Relaxed structures from a DFT study of one Rh atom on free-standing graphene with a single C vacancy, at 4% biaxial tension

They can include metastable forms and reference structures, such as a clean host or a free molecule. Learned potentials proposed many of the starting structures, and made any amorphous part.

A slab (C71Rh, net moment 3 μB), relaxed in r2SCAN+rVV10:
72
Lattice="15.3176 0 0 -7.6588 13.2655 0 0 0 14" pbc="T T F"
C 7.657 0 6.448
C -2.558 5.91 6.447
C -0.002 5.915 6.448
C 2.555 5.91 6.448
C -1.279 6.643 6.445
C 1.275 6.643 6.446
C 3.827 6.633 6.448
C 11.486 6.633 6.448
C -3.821 8.097 6.447
C -1.275 8.109 6.444
C 1.271 8.109 6.444
C 3.818 8.097 6.447
C -2.546 8.838 6.445
C -0.002 8.844 6.444
C 2.542 8.838 6.445
C -2.538 10.308 6.448
C -0.002 10.314 6.444
C 2.534 10.308 6.448
C 1.265 11.05 6.445
C -1.269 11.05 6.445
C -1.265 12.525 6.447
C 1.261 12.525 6.447
C 2.573 1.487 6.531
C 5.117 1.473 6.462
C 7.657 1.473 6.452
C 10.197 1.473 6.462
C 12.741 1.487 6.53
C 3.833 2.214 6.48
C 6.383 2.212 6.455
C 8.93 2.212 6.455
C 11.481 2.214 6.48
C -1.297 2.279 6.541
C 1.293 2.279 6.541
C -1.293 3.735 6.47
C 1.289 3.735 6.47
C 3.833 3.697 6.462
C 6.383 3.686 6.456
C 8.931 3.686 6.456
C 11.481 3.696 6.462
C -2.568 4.449 6.455
C 2.564 4.449 6.455
C 5.106 4.424 6.456
C 7.657 4.422 6.455
C 10.207 4.424 6.455
C -0.002 4.455 6.462
C 5.103 5.896 6.452
C 7.657 5.893 6.456
C 10.211 5.896 6.452
C 6.38 6.63 6.455
C 8.934 6.63 6.455
C 6.373 8.096 6.462
C 8.941 8.096 6.462
C -5.091 8.82 6.454
C 5.087 8.82 6.455
C 7.657 8.838 6.48
C -5.072 10.28 6.47
C 5.068 10.28 6.47
C 7.657 10.292 6.531
C -6.335 11.005 6.541
C -3.803 11.038 6.462
C 3.799 11.038 6.462
C 6.331 11.005 6.541
C -3.781 12.516 6.47
C 3.777 12.516 6.47
C -5.04 13.248 6.541
C 5.036 13.247 6.541
C -2.526 13.263 6.454
C 2.522 13.263 6.455
C -0.002 1.67 6.671
C -6.215 12.431 6.672
C 6.211 12.431 6.671
Rh 15.315 0 7.556
